Relaxed point defects in Sr2FeTiO6 (P4/mmm)

Each is one defect in a periodic cell, named by the atoms that it adds and removes. Nearby atoms may have rearranged, and its site needn't be the most stable one. Unless it was free, the lattice is the bulk crystal's, which may come from another functional.

One O vacancy (Fe15O89Sr30Ti15, net moment 62 μB), relaxed in r2SCAN+U:
149
Lattice="-7.776 3.888 0 -3.888 -7.776 0 11.664 -3.888 23.2116" pbc="T T T"
Fe -3.887 -7.762 0
O -9.721 -3.884 0.003
O -5.831 -3.892 0.003
Fe -3.889 -3.902 0
O -1.937 -3.88 0.011
Fe -7.774 0.008 -0.001
O -5.832 0 0.018
Fe -3.89 -0.008 0
O -1.951 -0.008 0.01
O -3.892 -1.97 0.066
O -7.772 1.971 0.069
Sr -5.897 -5.824 1.836
Sr -1.879 -5.84 1.835
O -7.776 -3.887 1.91
Sr -5.836 -1.94 1.884
Sr -1.944 -1.944 1.879
Sr -5.828 1.939 1.884
O -3.882 -4.043 2.012
O -7.785 -0.015 1.961
O -3.878 0.012 1.961
O -0.007 0.157 2.013
O -2.041 -7.672 3.835
O -2.03 -4.066 3.842
O -5.735 -3.993 3.835
Fe -7.776 -3.888 3.827
Fe 0.003 -3.942 3.832
Fe -3.877 -3.778 3.838
O -0.08 -2.013 3.849
O -7.709 -1.947 3.822
Fe -0.011 -0.11 3.838
O -5.832 0 3.826
Fe -3.891 0.053 3.833
O -1.859 0.177 3.843
O -3.954 1.947 3.82
O -3.808 -1.875 3.852
O -3.888 -4.074 5.676
O -0.004 -3.933 5.717
Sr 1.946 -1.953 5.729
Sr -5.834 -1.935 5.729
Sr -1.944 -1.944 5.747
O -3.884 0.048 5.717
O 0 0.184 5.677
Sr -5.896 -5.824 5.791
Sr -1.88 -5.84 5.791
O -7.777 -3.89 5.751
O -3.895 -1.961 7.576
O 0.007 -1.927 7.579
O -1.946 -7.778 7.687
Ti 0 -7.776 7.707
O -0.004 -5.825 7.711
O -5.83 -3.886 7.686
Ti -3.889 -3.895 7.722
O -1.944 -3.875 7.672
Ti 0.003 -3.879 7.707
O 1.944 -3.888 7.675
Ti -3.89 -0.01 7.707
O -1.944 -0.013 7.672
Ti 0.002 0.007 7.721
O -3.884 1.937 7.715
O -3.888 -5.832 7.764
O -0.001 -7.773 9.641
O -3.885 -3.825 9.62
O 0 -3.832 9.62
O -3.886 -0.06 9.62
O -0.004 -0.061 9.622
Sr -5.838 -5.834 9.669
Sr -1.938 -5.83 9.669
Sr 1.937 -5.834 9.662
Sr -1.944 -1.945 9.668
Sr 1.951 -1.943 9.661
O -3.888 -5.833 11.532
O -1.947 -7.773 11.588
Ti 0 -7.777 11.617
O 1.946 -7.779 11.588
O 0.004 -5.827 11.572
O 3.89 -5.834 11.627
Ti -3.888 -3.888 11.636
O -1.942 -3.891 11.58
Ti 0.001 -3.884 11.634
O 1.945 -3.888 11.578
Ti 3.887 -3.892 11.633
O -0.001 -1.941 11.622
O 3.884 -1.949 11.563
O -1.945 0.003 11.583
Ti 0 -0.001 11.633
O -0.002 -7.782 13.545
O 3.892 -7.812 13.54
O 0.004 -3.9 13.545
O 3.885 -3.865 13.547
O -0.004 0.031 13.545
Sr -1.94 -5.833 13.589
Sr 1.942 -5.835 13.588
Sr -1.944 -1.944 13.59
Sr 1.945 -1.942 13.588
Sr 5.829 -1.942 13.589
O 3.888 -9.72 15.513
Ti 0.001 -7.776 15.54
O 1.944 -7.776 15.489
Ti 3.889 -7.778 15.548
O -0.001 -5.832 15.494
O 3.887 -5.833 15.468
O -1.943 -3.886 15.49
Ti 0 -3.888 15.544
O 1.944 -3.888 15.498
Ti 3.887 -3.889 15.542
O 5.831 -3.89 15.496
O 0.001 -1.942 15.483
O 3.889 -1.944 15.51
Ti 0 0.003 15.545
O 1.943 -0.001 15.496
O 0.003 -7.765 17.461
O 3.888 -7.761 17.452
Sr -1.942 -5.833 17.524
Sr 1.941 -5.832 17.524
Sr 5.831 -5.832 17.524
O -0.003 -3.889 17.459
O 3.889 -3.909 17.462
O 7.775 -3.892 17.463
Sr 1.945 -1.944 17.519
Sr 5.833 -1.944 17.522
O 3.889 -9.729 19.381
Fe 0 -7.778 19.388
O 1.94 -7.778 19.379
Fe 3.888 -7.775 19.394
O 5.836 -7.774 19.379
O 0 -5.83 19.387
O 3.887 -5.822 19.398
O 7.776 -5.827 19.364
Fe 0 -3.885 19.391
O 1.939 -3.886 19.373
Fe 3.889 -3.885 19.39
O 5.832 -3.888 19.378
Fe 7.775 -3.893 19.39
O 3.888 -1.953 19.353
O 1.949 -0.002 19.373
Sr 5.83 -9.724 21.289
O -0.005 -7.803 21.267
O 3.888 -7.781 21.301
O 7.781 -7.752 21.27
Sr 1.946 -5.829 21.29
Sr 5.832 -5.835 21.303
O 3.888 -3.851 21.278
O 7.776 -3.916 21.277
Sr 1.944 -1.944 21.301
Sr 5.833 -1.941 21.302
O 7.776 -9.721 23.165
Fe 3.888 -7.776 23.201
O 3.894 -5.823 23.203
O 7.769 -1.954 23.207
